Relaxed structures: monolayer ZrSe3 on ZrSiTe

The learned potential PET-MAD placed the sheet on the contact. DFT then relaxed the sheet and the contact's outer planes.

The sheet on a slab of the contact (Se12Si6Te6Zr10), relaxed in r2SCAN+rVV10:
34
Lattice="3.7611 0 0 0 10.8965 0 0 0 30.6317" pbc="T T F"
Te 1.881 1.816 7.037
Te 1.881 5.448 7.037
Te 1.881 9.08 7.037
Zr 0 0 8.399
Zr 0 3.632 8.399
Zr 0 7.264 8.399
Si 0 1.816 10.54
Si 1.881 3.633 10.514
Si 0 5.449 10.541
Si 1.881 7.264 10.514
Si 0 9.08 10.541
Si 1.881 10.895 10.514
Zr 1.881 1.816 12.655
Zr 1.881 5.451 12.658
Zr 1.881 9.077 12.658
Te 0 3.633 14.008
Te 0 7.265 14.02
Te 0 10.895 14.007
Se 1.883 5.78 17.345
Se 1.884 8.893 17.337
Se 1.883 0.356 17.399
Se 1.884 3.42 17.404
Zr 0.003 4.617 19.001
Zr 0.003 10.054 18.997
Se 0.003 1.886 19.968
Se 0.003 7.335 19.952
Se 1.883 4.612 20.985
Se 1.883 10.056 20.981
Zr 1.884 1.885 21.95
Zr 1.884 7.335 21.939
Se 0.003 0.709 23.579
Se 0.003 3.059 23.581
Se 0.003 6.16 23.568
Se 0.003 8.508 23.57
